Relaxed structures from a DFT study of one Zr atom on free-standing pristine monolayer GaS

They can include metastable forms and reference structures, such as a clean host or a free molecule. Learned potentials proposed many of the starting structures, and made any amorphous part.

A slab (Ga32S32Zr), relaxed in r2SCAN+rVV10:
65
Lattice="14.3082 0 0 -7.1541 12.3913 0 0 0 19" pbc="T T F"
S 5.478 0.999 6.399
S 3.611 4.209 6.385
S 5.398 7.246 6.434
S 3.541 10.314 6.367
S 1.876 1.044 6.516
S 12.599 1.095 6.537
S 7.217 4.114 6.487
S 9.049 7.172 6.471
S 7.298 10.307 6.486
S 0.077 4.099 6.621
S -1.741 7.214 6.564
S 1.816 7.253 6.553
S -3.566 10.335 6.642
S 0.034 10.341 6.565
S 10.828 4.025 6.747
S 9.079 1.062 6.755
Ga 5.394 11.312 7.28
Ga 3.743 2.142 7.485
Ga 5.398 5.164 7.504
Ga 7.231 8.197 7.477
Ga 3.634 8.302 7.536
Ga 7.15 2.066 7.601
Ga 8.981 5.134 7.607
Ga 1.875 5.175 7.615
Ga -3.535 8.23 7.637
Ga 0.028 8.275 7.633
Ga 1.846 11.322 7.636
Ga -1.748 11.407 7.615
Ga 0.106 2.014 7.733
Ga -1.683 5.162 7.682
Ga -5.323 11.46 7.685
Ga 10.914 1.979 7.903
Ga 5.384 11.542 9.642
Ga 3.406 2.233 9.883
Ga 5.385 5.139 9.948
Ga 7.17 8.029 9.892
Ga 6.991 2.074 10.024
Ga 8.965 5.133 10.026
Ga 3.668 8.315 9.996
Ga 0.905 2.157 10.07
Ga -1.673 5.149 10.1
Ga 1.876 5.263 10.067
Ga -3.561 8.231 10.075
Ga 0.003 8.312 10.067
Ga -1.833 11.431 10.054
Ga 1.774 11.386 10.087
Ga -5.452 11.373 10.182
Ga 10.845 1.968 10.451
S 7.067 10.076 10.896
S 8.78 1.04 11.113
S 5.136 1.103 11.076
S 0.15 4.136 11.144
S 7.15 4.134 11.084
S 3.657 4.212 11.1
S 10.769 4.21 11.121
S 5.382 7.185 11.054
S 8.945 7.19 11.118
S 1.858 7.355 11.103
S -3.595 10.329 11.129
S -0.026 10.376 11.141
S 3.705 10.422 11.127
S -1.744 7.242 11.164
S 0.86 0.536 11.755
Zr 5.72 11.968 12.157
S 11.711 1.516 12.633

A slab (Ga32S32Zr), relaxed in r2SCAN+rVV10:
65
Lattice="14.3082 0 0 -7.1541 12.3913 0 0 0 19" pbc="T T F"
S 5.392 0.978 6.366
S 7.121 4.12 6.433
S 10.644 4.091 6.384
S -1.818 7.313 6.398
S 1.693 1.04 6.536
S -0.056 4.171 6.516
S 3.519 4.235 6.487
S 5.359 7.318 6.47
S 8.924 7.261 6.486
S 8.905 1.014 6.552
S 12.506 1.085 6.621
S 1.773 7.203 6.641
S -0.033 10.319 6.565
S 3.563 10.345 6.563
S 7.194 10.432 6.747
S -3.673 10.401 6.755
Ga 3.601 2.083 7.28
Ga 7.088 2.064 7.536
Ga -1.94 5.239 7.485
Ga 5.381 5.231 7.476
Ga 8.924 5.161 7.503
Ga 10.676 2.105 7.614
Ga -3.578 8.228 7.601
Ga -0.065 8.242 7.614
Ga 3.58 8.282 7.635
Ga 7.158 8.279 7.606
Ga 1.759 11.347 7.633
Ga -1.788 11.398 7.636
Ga -0.011 2.153 7.732
Ga 1.677 5.12 7.685
Ga 5.311 11.42 7.681
Ga -5.386 11.53 7.903
Ga 3.408 1.954 9.641
Ga -1.85 4.902 9.883
Ga 8.952 5.162 9.947
Ga 5.556 5.263 9.89
Ga 7.062 2.087 9.996
Ga -3.505 8.087 10.024
Ga 7.166 8.265 10.025
Ga 10.6 2.062 10.066
Ga -0.533 2.773 10.068
Ga -0.042 8.156 10.053
Ga 3.593 8.26 10.074
Ga -1.807 11.304 10.087
Ga 1.74 11.306 10.066
Ga 5.317 11.436 10.099
Ga 1.819 5.051 10.181
Ga -5.341 11.476 10.451
S 3.836 4.149 10.895
S 8.797 1 11.102
S 5.22 1.067 11.129
S 12.439 1.131 11.143
S 7.181 4.137 11.053
S 10.619 4.129 11.099
S -1.738 6.965 11.075
S 1.793 7.181 11.128
S 5.396 7.22 11.116
S 8.94 7.193 11.083
S -3.505 10.153 11.114
S -0.032 10.248 11.14
S 7.064 10.288 11.12
S 3.541 10.328 11.163
S 0.893 3.543 11.753
Zr 2.871 2.034 12.156
S 1.77 0.06 12.634

A slab (Ga32S32Zr, net moment 2 μB), relaxed in r2SCAN+rVV10:
65
Lattice="14.3082 0 0 -7.1541 12.3913 0 0 0 19" pbc="T T F"
S 1.833 1.027 6.319
S -0.001 4.191 6.276
S 3.524 10.296 6.276
S 7.181 10.29 6.32
S 5.413 1.032 6.414
S 12.533 1.025 6.355
S 3.603 4.123 6.387
S 7.19 4.109 6.406
S -1.798 7.228 6.382
S 1.785 7.23 6.358
S 5.385 7.209 6.387
S 8.966 7.187 6.414
S -3.569 10.321 6.396
S -0.005 10.333 6.382
S 9.045 1.051 6.578
S 10.766 4.032 6.579
Ga 0.038 2.117 7.324
Ga 5.339 11.3 7.324
Ga 3.592 2.051 7.432
Ga 1.781 5.16 7.411
Ga -0.004 8.263 7.445
Ga 3.576 8.268 7.412
Ga 7.174 8.254 7.433
Ga -5.376 11.365 7.403
Ga 7.19 2.068 7.526
Ga 5.4 5.143 7.466
Ga 8.958 5.13 7.526
Ga -1.747 5.174 7.486
Ga -3.569 8.253 7.473
Ga 1.799 11.317 7.485
Ga -1.778 11.355 7.472
Ga 10.888 1.974 7.76
Ga -0.21 2.203 9.726
Ga 5.14 11.472 9.727
Ga 1.781 5.175 9.848
Ga 3.563 8.261 9.848
Ga -5.358 11.354 9.844
Ga 3.61 2.104 9.878
Ga 5.402 5.142 9.906
Ga -1.774 5.198 9.927
Ga 7.137 8.212 9.879
Ga -3.584 8.261 9.911
Ga -0.013 8.268 9.887
Ga 1.765 11.328 9.926
Ga -1.793 11.364 9.91
Ga 7.199 2.062 9.953
Ga 8.967 5.125 9.954
Ga 11.12 1.84 10.335
S 1.788 7.228 10.932
S 1.734 1.039 10.957
S 5.349 1.038 10.988
S 8.955 0.982 11.002
S 3.571 4.144 10.953
S 7.163 4.125 11.036
S 10.781 4.144 11.002
S 0.034 4.17 10.962
S 5.351 7.226 10.953
S 8.93 7.24 10.989
S -1.792 7.262 10.994
S -3.609 10.344 10.969
S -0.031 10.312 10.994
S 3.559 10.276 10.962
S 7.121 10.37 10.955
Zr 13.562 0.43 11.648
S 11.816 1.44 12.724

A slab (Ga32S32Zr), relaxed in r2SCAN+rVV10:
65
Lattice="14.3082 0 0 -7.1541 12.3913 0 0 0 19" pbc="T T F"
S 12.517 1.03 6.562
S 1.881 0.993 7.056
S 8.847 0.992 7.055
S 0.016 4.225 7.055
S 10.712 4.224 7.056
S 3.499 10.257 7.054
S 7.23 10.258 7.056
S 5.364 1.039 7.229
S 3.573 4.124 7.224
S 7.156 4.124 7.224
S -1.79 7.212 7.243
S 1.797 7.218 7.228
S 5.365 7.226 7.224
S 8.931 7.218 7.23
S -3.587 10.326 7.243
S 0.008 10.327 7.243
Ga 0 2.062 7.851
Ga 10.727 2.061 7.852
Ga 5.363 11.353 7.85
Ga 3.554 2.048 8.277
Ga 7.174 2.048 8.277
Ga -1.79 5.103 8.258
Ga 1.766 5.146 8.277
Ga 8.962 5.146 8.278
Ga 5.364 5.158 8.286
Ga -3.584 8.253 8.289
Ga 0.005 8.253 8.289
Ga 3.577 8.28 8.276
Ga 7.152 8.281 8.278
Ga -5.414 11.381 8.258
Ga -1.79 11.361 8.289
Ga 1.836 11.381 8.258
Zr 12.519 1.028 9.5
Ga 3.555 2.048 10.723
Ga 7.175 2.048 10.723
Ga -1.789 5.102 10.742
Ga 1.767 5.146 10.723
Ga 8.963 5.146 10.723
Ga 5.365 5.158 10.714
Ga -3.583 8.253 10.712
Ga 0.005 8.253 10.711
Ga 3.577 8.281 10.722
Ga 7.153 8.281 10.723
Ga -5.414 11.381 10.742
Ga -1.789 11.36 10.711
Ga 1.835 11.381 10.742
Ga 0.002 2.061 11.149
Ga 10.729 2.062 11.149
Ga 5.366 11.353 11.149
S 5.365 1.039 11.772
S 3.574 4.124 11.776
S 7.156 4.124 11.776
S -1.789 7.212 11.757
S 1.798 7.218 11.77
S 5.364 7.226 11.776
S 8.932 7.218 11.772
S -3.587 10.327 11.757
S 0.009 10.326 11.758
S 1.883 0.993 11.945
S 8.848 0.993 11.943
S 0.017 4.224 11.945
S 10.713 4.226 11.945
S 3.499 10.257 11.944
S 7.231 10.257 11.946
S 12.519 1.03 12.438

A slab (Ga32S32Zr), relaxed in r2SCAN+rVV10:
65
Lattice="14.3082 0 0 -7.1541 12.3913 0 0 0 19" pbc="T T F"
S 12.532 1.116 6.273
S 5.352 7.215 6.314
S 9.007 7.22 6.275
S 3.544 10.344 6.314
S 7.151 10.34 6.341
S 5.342 1.034 6.4
S 8.928 1.048 6.382
S 3.566 4.112 6.407
S 7.147 4.133 6.383
S 0.021 4.153 6.376
S 10.747 4.155 6.355
S 1.793 7.245 6.387
S -1.772 7.257 6.376
S -0.036 10.348 6.406
S 1.765 0.957 6.571
S -3.667 10.365 6.569
Ga 7.192 8.228 7.32
Ga 5.342 11.432 7.318
Ga 10.75 2.085 7.408
Ga -1.772 5.187 7.44
Ga 5.357 5.179 7.426
Ga 8.956 5.191 7.41
Ga 3.599 8.289 7.394
Ga 1.784 11.367 7.426
Ga -0.029 2.099 7.481
Ga 3.573 2.054 7.519
Ga 7.131 2.067 7.461
Ga 1.793 5.178 7.465
Ga -3.574 8.242 7.48
Ga 0.002 8.28 7.464
Ga -1.814 11.383 7.518
Ga -5.512 11.288 7.748
Ga 7.4 8.401 9.722
Ga 5.593 11.523 9.72
Ga 10.75 2.1 9.844
Ga 8.969 5.184 9.846
Ga 3.583 8.282 9.835
Ga 3.562 2.046 9.946
Ga -0.001 2.122 9.922
Ga 7.129 2.066 9.902
Ga 5.395 5.134 9.872
Ga -1.762 5.192 9.883
Ga 1.808 5.186 9.904
Ga -3.538 8.255 9.922
Ga 0.018 8.289 9.903
Ga -1.826 11.377 9.946
Ga 1.766 11.422 9.871
Ga -5.755 11.147 10.321
S 8.959 1.069 10.948
S 7.18 4.15 10.95
S 10.745 4.153 10.929
S 5.419 7.298 10.938
S 3.649 10.36 10.945
S 5.366 1.048 11.03
S 1.749 1.062 10.993
S 12.497 1.096 10.958
S 0.018 4.187 10.989
S 3.601 4.163 10.982
S -1.742 7.237 10.988
S 8.976 7.2 10.957
S 1.836 7.271 10.961
S -3.583 10.299 10.996
S 0.027 10.354 10.98
Zr 6.124 9.748 11.644
S 7.862 10.755 12.727

A slab (Ga32S32Zr), relaxed in r2SCAN+rVV10:
65
Lattice="14.3082 0 0 -7.1541 12.3913 0 0 0 19" pbc="T T F"
S -3.348 10.186 6.795
S 3.334 10.187 6.798
S 7.143 10.237 6.751
S 5.304 7.152 6.929
S 8.99 7.153 6.93
S 7.147 4.1 7.006
S -1.76 7.149 7
S 1.746 7.149 7
S -0.007 10.307 7.008
S 1.767 0.93 7.1
S 12.531 0.932 7.103
S 5.316 1.036 7.141
S 8.98 1.036 7.141
S 3.546 4.032 7.11
S 10.748 4.032 7.11
S -0.006 4.151 7.077
Ga 7.146 8.225 7.881
Ga -5.075 11.008 7.924
Ga 5.062 11.011 7.925
Ga -3.543 8.193 8.023
Ga 3.529 8.193 8.024
Ga 7.148 2.075 8.144
Ga 5.356 5.126 8.084
Ga 8.939 5.126 8.083
Ga -0.007 8.232 8.089
Ga -1.76 11.325 8.109
Ga 1.746 11.325 8.11
Ga -0.003 2.228 8.209
Ga -1.827 5.149 8.163
Ga 1.814 5.15 8.164
Ga 3.485 1.989 8.275
Ga 10.81 1.989 8.275
Zr 7.149 12.105 8.903
Ga 7.147 8.291 10.314
Ga 5.373 5.213 10.518
Ga 8.921 5.212 10.518
Ga -3.598 8.324 10.472
Ga -0.007 8.275 10.528
Ga 3.584 8.323 10.473
Ga 7.147 2.119 10.566
Ga -1.796 5.161 10.591
Ga 1.782 5.161 10.592
Ga -1.785 11.373 10.553
Ga 1.771 11.373 10.553
Ga 3.51 2.112 10.759
Ga 10.783 2.111 10.759
Ga -5.229 11.773 10.757
Ga 5.217 11.769 10.756
Ga -0.008 1.702 10.97
S 7.149 10.44 11.184
S 5.395 7.319 11.504
S 8.899 7.319 11.503
S 5.394 1.044 11.633
S 8.899 1.044 11.633
S -0.008 4.072 11.577
S 7.147 4.192 11.624
S -1.815 7.274 11.583
S 1.8 7.274 11.583
S -0.007 10.329 11.615
S -3.573 10.364 11.611
S 3.56 10.363 11.611
S 3.616 4.239 11.675
S 10.679 4.239 11.675
S 1.972 1.22 12.249
S 12.319 1.217 12.248

A slab (Ga32S32Zr, net moment 2 μB), relaxed in r2SCAN+rVV10:
65
Lattice="14.3082 0 0 -7.1541 12.3913 0 0 0 19" pbc="T T F"
S 12.438 1.286 6.881
S 3.338 10.305 6.882
S 7.332 10.247 7.096
S 1.806 1.058 7.245
S 5.362 1.056 7.198
S 3.589 4.147 7.167
S 7.153 4.158 7.198
S 10.725 4.178 7.212
S -1.759 7.234 7.195
S 5.373 7.235 7.246
S 9.012 7.194 7.158
S -3.492 10.318 7.158
S -0.023 10.343 7.212
S 8.933 1.062 7.271
S 0.024 4.117 7.264
S 1.833 7.25 7.264
Ga 4.975 11.608 7.833
Ga 7.235 8.169 8.234
Ga -5.225 11.37 8.233
Ga -0.095 1.975 8.269
Ga 3.595 2.116 8.281
Ga 7.125 2.106 8.286
Ga 10.757 2.127 8.266
Ga -1.768 5.181 8.283
Ga 1.823 5.167 8.288
Ga 5.35 5.157 8.281
Ga 8.942 5.176 8.284
Ga -3.544 8.266 8.274
Ga 0.015 8.269 8.283
Ga 3.628 8.424 8.269
Ga 1.769 11.341 8.266
Ga -1.78 11.387 8.284
Zr 6.673 10.63 9.502
Ga -0.096 1.974 10.73
Ga 3.595 2.117 10.718
Ga 7.124 2.106 10.714
Ga 10.756 2.127 10.734
Ga -1.768 5.181 10.715
Ga 1.822 5.167 10.71
Ga 5.351 5.157 10.718
Ga 8.942 5.176 10.715
Ga -3.544 8.266 10.725
Ga 0.015 8.269 10.716
Ga 3.628 8.425 10.73
Ga 1.768 11.342 10.734
Ga -1.779 11.388 10.715
Ga 7.235 8.169 10.766
Ga -5.224 11.371 10.767
Ga 4.976 11.608 11.171
S 8.932 1.063 11.73
S 0.023 4.117 11.735
S 1.833 7.251 11.735
S 1.806 1.06 11.754
S 5.362 1.056 11.802
S 3.588 4.148 11.832
S 7.153 4.158 11.802
S 10.725 4.178 11.786
S -1.758 7.234 11.804
S 5.372 7.235 11.752
S 9.013 7.194 11.841
S -3.491 10.318 11.841
S -0.023 10.343 11.787
S 7.333 10.246 11.906
S 12.437 1.287 12.119
S 3.336 10.305 12.119

A slab (Ga32S32Zr), relaxed in r2SCAN+rVV10:
65
Lattice="14.3082 0 0 -7.1541 12.3913 0 0 0 19" pbc="T T F"
S 1.839 1.016 6.32
S 0.005 4.18 6.276
S 3.53 10.285 6.277
S 7.187 10.28 6.322
S 5.418 1.022 6.414
S 12.539 1.014 6.356
S 3.609 4.112 6.387
S 7.196 4.098 6.406
S -1.792 7.217 6.382
S 1.79 7.22 6.359
S 5.39 7.198 6.387
S 8.971 7.177 6.414
S -3.564 10.31 6.397
S 0.001 10.323 6.382
S 9.05 1.04 6.579
S 10.771 4.022 6.578
Ga 0.043 2.106 7.325
Ga 5.344 11.289 7.326
Ga 3.598 2.04 7.433
Ga 1.787 5.149 7.412
Ga 7.18 8.243 7.433
Ga 0.001 8.252 7.445
Ga 3.582 8.257 7.412
Ga -5.37 11.354 7.405
Ga 7.196 2.057 7.526
Ga 5.405 5.132 7.465
Ga 8.963 5.119 7.526
Ga -1.742 5.163 7.485
Ga -3.564 8.242 7.473
Ga -1.772 11.344 7.473
Ga 1.805 11.306 7.486
Ga 10.893 1.964 7.759
Ga -0.204 2.192 9.727
Ga 5.145 11.461 9.728
Ga 1.787 5.164 9.848
Ga 3.569 8.25 9.848
Ga -5.352 11.344 9.846
Ga 3.615 2.093 9.879
Ga 5.407 5.131 9.906
Ga -1.768 5.187 9.926
Ga -3.579 8.25 9.911
Ga 7.142 8.201 9.879
Ga -0.008 8.257 9.888
Ga 1.771 11.317 9.927
Ga -1.787 11.353 9.911
Ga 7.205 2.052 9.953
Ga 8.973 5.114 9.953
Ga 11.125 1.829 10.334
S 1.794 7.217 10.932
S 1.741 1.028 10.959
S 5.355 1.027 10.988
S 8.961 0.971 11.002
S 3.577 4.133 10.953
S 7.169 4.114 11.036
S 10.787 4.133 11.001
S 0.04 4.159 10.963
S 5.356 7.215 10.953
S 8.936 7.228 10.989
S -1.787 7.25 10.995
S -3.603 10.333 10.969
S -0.026 10.301 10.995
S 3.564 10.264 10.963
S 7.126 10.359 10.955
Zr 13.569 0.419 11.648
S 11.823 1.431 12.724

A slab (Ga32S32Zr), relaxed in r2SCAN+rVV10:
65
Lattice="14.3082 0 0 -7.1541 12.3913 0 0 0 19" pbc="T T F"
S 1.925 0.954 6.77
S 12.381 0.953 6.77
S -0.001 4.291 6.769
S 7.152 4.144 7.104
S 5.376 7.222 7.105
S 8.93 7.222 7.105
S -0.002 10.326 7.089
S 5.356 1.039 7.178
S 8.949 1.039 7.178
S 3.551 4.115 7.218
S 10.754 4.115 7.219
S -1.792 7.219 7.177
S 1.789 7.219 7.177
S -3.589 10.33 7.177
S 3.585 10.331 7.178
S 7.152 10.355 7.218
Ga -0.001 2.067 7.45
Ga 3.475 2.002 8.187
Ga 10.83 2.002 8.186
Ga 7.152 2.096 8.201
Ga -1.686 5.109 8.184
Ga 1.684 5.109 8.184
Ga 5.379 5.172 8.211
Ga 8.926 5.172 8.211
Ga -3.605 8.246 8.201
Ga 3.602 8.247 8.201
Ga 7.153 8.244 8.212
Ga -0.001 8.289 8.212
Ga -1.766 11.344 8.212
Ga 1.762 11.344 8.212
Ga -5.363 11.477 8.185
Ga 5.36 11.477 8.186
Ga -0.002 2.059 9.764
Ga 7.153 2.092 10.613
Ga 5.381 5.173 10.648
Ga 8.924 5.172 10.648
Ga -3.601 8.248 10.613
Ga 3.598 8.248 10.612
Ga 7.153 8.242 10.649
Ga -0.001 8.29 10.646
Ga -1.764 11.343 10.646
Ga 1.76 11.344 10.646
Ga 3.499 2.001 10.67
Ga 10.809 2 10.669
Ga -1.697 5.128 10.667
Ga 1.693 5.128 10.667
Ga -5.351 11.461 10.668
Ga 5.347 11.46 10.669
S 3.546 4.114 11.649
S 10.759 4.113 11.649
S 7.152 10.362 11.648
S 5.397 1.044 11.666
S 8.91 1.044 11.666
S 7.152 4.133 11.738
S -1.816 7.249 11.665
S 1.813 7.249 11.665
S 5.366 7.228 11.738
S 8.94 7.227 11.738
S -3.574 10.293 11.665
S 3.569 10.293 11.665
S -0.002 10.325 11.763
S 2.16 0.818 12.183
S 12.145 0.817 12.184
Zr -0.002 2.064 12.231
S -0.002 4.558 12.179

A slab (Ga32S32Zr, net moment 2 μB), relaxed in r2SCAN+rVV10:
65
Lattice="14.3082 0 0 -7.1541 12.3913 0 0 0 19" pbc="T T F"
S 12.628 0.858 5.985
S 8.897 0.998 6.409
S 3.507 10.229 6.384
S 7.317 10.233 6.367
S 10.758 4.116 6.538
S -3.503 10.305 6.547
S 5.386 1.04 6.64
S 3.586 4.115 6.619
S 7.188 4.135 6.636
S 1.778 7.136 6.591
S 5.394 7.204 6.553
S 9.001 7.164 6.641
S 0.012 10.289 6.581
S 1.757 1.055 6.737
S -0.034 4.062 6.708
S -1.763 7.148 6.667
Ga 10.869 1.877 7.185
Ga 5.413 11.255 7.252
Ga -0.248 1.917 7.593
Ga 3.574 8.236 7.583
Ga 7.191 8.272 7.586
Ga -5.315 11.298 7.6
Ga 1.831 11.363 7.559
Ga 3.602 2.079 7.725
Ga 7.226 2.056 7.663
Ga 1.785 5.101 7.722
Ga 9.01 5.099 7.719
Ga 5.378 5.168 7.673
Ga 0.03 8.226 7.671
Ga -3.53 8.256 7.673
Ga -1.753 11.34 7.668
Ga -1.821 5.081 7.779
Ga 12.107 1.618 9.211
Ga 5.393 11.526 9.69
Ga 3.599 8.31 10.02
Ga 7.143 8.381 10.022
Ga -5.248 11.347 10.036
Ga 1.9 11.455 10.014
Ga 3.691 2.125 10.146
Ga 7.284 2.119 10.109
Ga 5.383 5.22 10.11
Ga -3.518 8.298 10.104
Ga 0.061 8.286 10.097
Ga -1.713 11.376 10.104
Ga -1.805 5.146 10.249
Ga 1.795 5.119 10.158
Ga 8.975 5.214 10.172
S 3.729 10.44 10.961
S 7.103 10.552 11.006
S 5.394 7.318 11.124
S 8.917 7.354 11.125
S 0.126 10.381 11.117
S 1.994 0.966 11.215
S 5.492 1.062 11.166
Zr -0.463 1.534 11.173
S -0.003 4.073 11.247
S 3.626 4.17 11.236
S 7.166 4.178 11.187
S 1.843 7.243 11.155
S -1.729 7.291 11.19
S -3.504 10.339 11.191
S 8.999 1.061 11.276
Ga 11.016 2.203 11.345
S 10.684 4.467 11.565
S 12.367 1.433 13.015

A slab (Ga32S32Zr, net moment 2 μB), relaxed in r2SCAN+rVV10:
65
Lattice="14.3082 0 0 -7.1541 12.3913 0 0 0 19" pbc="T T F"
S 12.52 1.031 6.562
S 1.885 0.995 7.054
S 8.85 0.996 7.057
S 0.019 4.227 7.054
S 10.716 4.228 7.055
S 3.502 10.26 7.055
S 7.234 10.26 7.055
S 5.368 1.042 7.228
S 3.577 4.126 7.223
S 7.159 4.127 7.222
S -1.786 7.215 7.24
S 1.8 7.221 7.226
S 5.368 7.229 7.222
S 8.935 7.221 7.226
S -3.584 10.33 7.242
S 0.012 10.33 7.241
Ga 0.004 2.063 7.85
Ga 10.731 2.065 7.852
Ga 5.368 11.354 7.851
Ga 3.558 2.051 8.276
Ga 7.177 2.052 8.277
Ga -1.786 5.107 8.256
Ga 1.77 5.149 8.275
Ga 8.965 5.149 8.275
Ga 5.368 5.161 8.284
Ga -3.58 8.255 8.287
Ga 0.008 8.256 8.286
Ga 3.58 8.282 8.275
Ga 7.156 8.283 8.276
Ga -5.411 11.384 8.258
Ga -1.785 11.363 8.288
Ga 1.838 11.384 8.258
Zr 12.523 1.03 9.5
Ga 3.558 2.051 10.722
Ga 7.177 2.052 10.722
Ga -1.786 5.106 10.739
Ga 1.77 5.149 10.72
Ga 8.965 5.149 10.72
Ga 5.368 5.161 10.712
Ga -3.58 8.255 10.709
Ga 0.008 8.256 10.709
Ga 3.58 8.283 10.72
Ga 7.156 8.284 10.721
Ga -5.41 11.384 10.741
Ga -1.785 11.363 10.71
Ga 1.838 11.384 10.741
Ga 0.005 2.064 11.148
Ga 10.732 2.064 11.149
Ga 5.369 11.355 11.149
S 5.368 1.041 11.77
S 3.577 4.127 11.774
S 7.159 4.127 11.775
S -1.786 7.215 11.756
S 1.801 7.221 11.769
S 5.368 7.23 11.774
S 8.936 7.221 11.769
S -3.584 10.329 11.756
S 0.012 10.329 11.757
S 1.886 0.995 11.944
S 8.85 0.996 11.943
S 0.02 4.228 11.942
S 10.716 4.229 11.942
S 3.503 10.259 11.943
S 7.235 10.26 11.944
S 12.521 1.032 12.438

A slab (Ga32S32Zr, net moment 2 μB), relaxed in r2SCAN+rVV10:
65
Lattice="14.3082 0 0 -7.1541 12.3913 0 0 0 19" pbc="T T F"
S 12.522 1.382 7.014
S 7.479 10.186 7.041
S 0.036 4.192 7.214
S 10.712 4.218 7.198
S 3.357 10.235 7.175
S -3.506 10.344 7.245
S -0.038 10.338 7.233
S 5.377 1.05 7.278
S 1.824 1.053 7.276
S 8.915 1.07 7.271
S 3.591 4.175 7.269
S 7.158 4.18 7.269
S 1.769 7.224 7.276
S 8.975 7.224 7.295
S -1.775 7.251 7.287
S 5.373 7.275 7.273
Zr 5.47 11.427 7.69
Ga 0.031 2.125 8.314
Ga 3.61 2.113 8.341
Ga 7.137 2.122 8.345
Ga 10.719 2.143 8.295
Ga -1.781 5.163 8.309
Ga 5.375 5.2 8.35
Ga 1.782 5.177 8.353
Ga 8.967 5.174 8.359
Ga 3.549 8.232 8.355
Ga -3.552 8.299 8.352
Ga 0 8.3 8.353
Ga 7.194 8.252 8.35
Ga -5.277 11.393 8.373
Ga -1.771 11.368 8.356
Ga 1.679 11.428 8.383
Ga 4.057 11.633 9.961
Ga 6.505 11.64 10.136
Ga 10.752 1.994 10.712
Ga 0.026 2.087 10.737
Ga 3.622 2.121 10.776
Ga 7.135 2.126 10.782
Ga -1.784 5.112 10.757
Ga 8.98 5.14 10.795
Ga 1.784 5.166 10.791
Ga 5.377 5.232 10.79
Ga -3.546 8.261 10.797
Ga -0.018 8.259 10.802
Ga 3.539 8.299 10.784
Ga 7.208 8.299 10.786
Ga -5.148 11.339 10.825
Ga -1.784 11.365 10.804
Ga 1.527 11.357 10.852
S 12.584 0.896 11.7
S 1.847 1.064 11.809
S 8.9 1.069 11.836
S 10.759 4.064 11.846
S -1.785 7.172 11.842
S 5.373 7.319 11.836
S 3.423 10.373 11.791
S 5.377 1.058 11.86
S 0.008 4.12 11.868
S 3.601 4.179 11.861
S 7.15 4.182 11.868
S 1.777 7.228 11.863
S 8.975 7.216 11.852
S 7.32 10.347 11.852
S -3.468 10.29 11.958
S -0.129 10.274 11.986

A slab (Ga32S32Zr, net moment 2 μB), relaxed in r2SCAN+rVV10:
65
Lattice="14.3082 0 0 -7.1541 12.3913 0 0 0 19" pbc="T T F"
S 1.792 1.052 6.32
S 12.489 1.052 6.32
S -3.538 10.272 6.276
S 3.511 10.272 6.276
S 5.359 1.036 6.388
S 8.922 1.036 6.388
S -0.014 4.117 6.397
S 3.587 4.149 6.414
S 7.14 4.149 6.406
S 10.694 4.149 6.414
S -1.807 7.198 6.382
S 1.779 7.198 6.382
S -0.014 10.299 6.36
S 7.14 10.318 6.356
S 5.42 7.285 6.581
S 8.861 7.285 6.581
Ga -5.315 11.342 7.324
Ga 5.288 11.343 7.324
Ga -0.014 2.031 7.404
Ga 3.559 2.063 7.433
Ga 10.722 2.063 7.433
Ga -0.014 8.233 7.446
Ga -1.809 11.331 7.413
Ga 1.781 11.331 7.413
Ga 7.14 2.082 7.466
Ga -1.805 5.152 7.473
Ga 1.778 5.152 7.473
Ga 5.373 5.169 7.526
Ga 8.908 5.169 7.526
Ga -3.56 8.268 7.485
Ga 3.533 8.268 7.486
Ga 7.14 8.419 7.763
Ga -5.365 11.085 9.727
Ga 5.338 11.086 9.727
Ga -0.014 2.054 9.845
Ga -1.796 11.324 9.849
Ga 1.769 11.324 9.849
Ga 3.614 2.051 9.879
Ga 7.14 2.084 9.907
Ga 10.667 2.051 9.879
Ga -1.806 5.135 9.911
Ga 1.779 5.135 9.911
Ga -3.553 8.233 9.926
Ga -0.014 8.223 9.888
Ga 3.525 8.233 9.926
Ga 5.373 5.179 9.953
Ga 8.908 5.179 9.953
Ga 7.141 8.686 10.339
S -0.014 10.303 10.932
S 1.753 0.962 10.957
S 5.361 0.998 10.953
S 8.92 0.998 10.954
S 12.528 0.962 10.958
S -0.014 4.074 10.969
S 3.56 4.091 10.989
S 7.14 4.118 11.038
S 10.721 4.091 10.989
S -1.775 7.186 10.995
S 1.748 7.186 10.995
S 5.314 7.24 11.002
S 8.967 7.24 11.001
S -3.539 10.313 10.963
S 3.512 10.313 10.964
Zr 7.141 11.51 11.648
S 7.14 9.492 12.724

A slab (Ga32S32Zr, net moment 2 μB), relaxed in r2SCAN+rVV10:
65
Lattice="14.3082 0 0 -7.1541 12.3913 0 0 0 19" pbc="T T F"
S 1.977 1.188 6.752
S 12.319 1.19 6.752
S 3.615 4.21 7.328
S 10.678 4.211 7.327
S 5.395 1.016 7.371
S 8.9 1.016 7.37
S -0.007 4.043 7.424
S 7.147 4.163 7.378
S -1.815 7.245 7.42
S 1.8 7.245 7.419
S -3.575 10.336 7.392
S -0.007 10.301 7.388
S 3.559 10.335 7.392
S 5.394 7.29 7.497
S 8.899 7.291 7.497
S 7.145 10.412 7.818
Ga -0.007 1.671 8.03
Ga 3.511 2.083 8.244
Ga 10.784 2.083 8.244
Ga -5.233 11.743 8.244
Ga 5.215 11.744 8.243
Ga 7.147 2.091 8.437
Ga -1.795 5.132 8.411
Ga 1.78 5.132 8.411
Ga -1.786 11.345 8.45
Ga 1.771 11.345 8.45
Ga 5.372 5.184 8.484
Ga 8.921 5.184 8.484
Ga -0.007 8.246 8.474
Ga -3.599 8.295 8.529
Ga 3.584 8.294 8.529
Ga 7.146 8.261 8.687
Zr 7.144 12.08 10.098
Ga 3.484 1.961 10.727
Ga 10.809 1.961 10.728
Ga -0.01 2.203 10.793
Ga -1.828 5.122 10.839
Ga 1.813 5.121 10.839
Ga 7.147 2.047 10.859
Ga 5.355 5.098 10.919
Ga 8.938 5.098 10.919
Ga -0.007 8.204 10.913
Ga -1.76 11.297 10.893
Ga 1.746 11.297 10.893
Ga -3.545 8.166 10.977
Ga 3.53 8.165 10.978
Ga 7.147 8.195 11.12
Ga -5.079 10.986 11.079
Ga 5.06 10.985 11.078
S 1.764 0.906 11.902
S 12.527 0.904 11.904
S 5.314 1.008 11.861
S 8.979 1.008 11.862
S 3.546 4.004 11.893
S 10.747 4.005 11.893
S -0.008 4.125 11.928
S 7.146 4.072 11.997
S -1.761 7.122 12.002
S 1.746 7.121 12.002
S -0.007 10.279 11.994
S 5.304 7.125 12.073
S 8.99 7.124 12.072
S -3.351 10.16 12.204
S 3.335 10.158 12.205
S 7.149 10.208 12.248
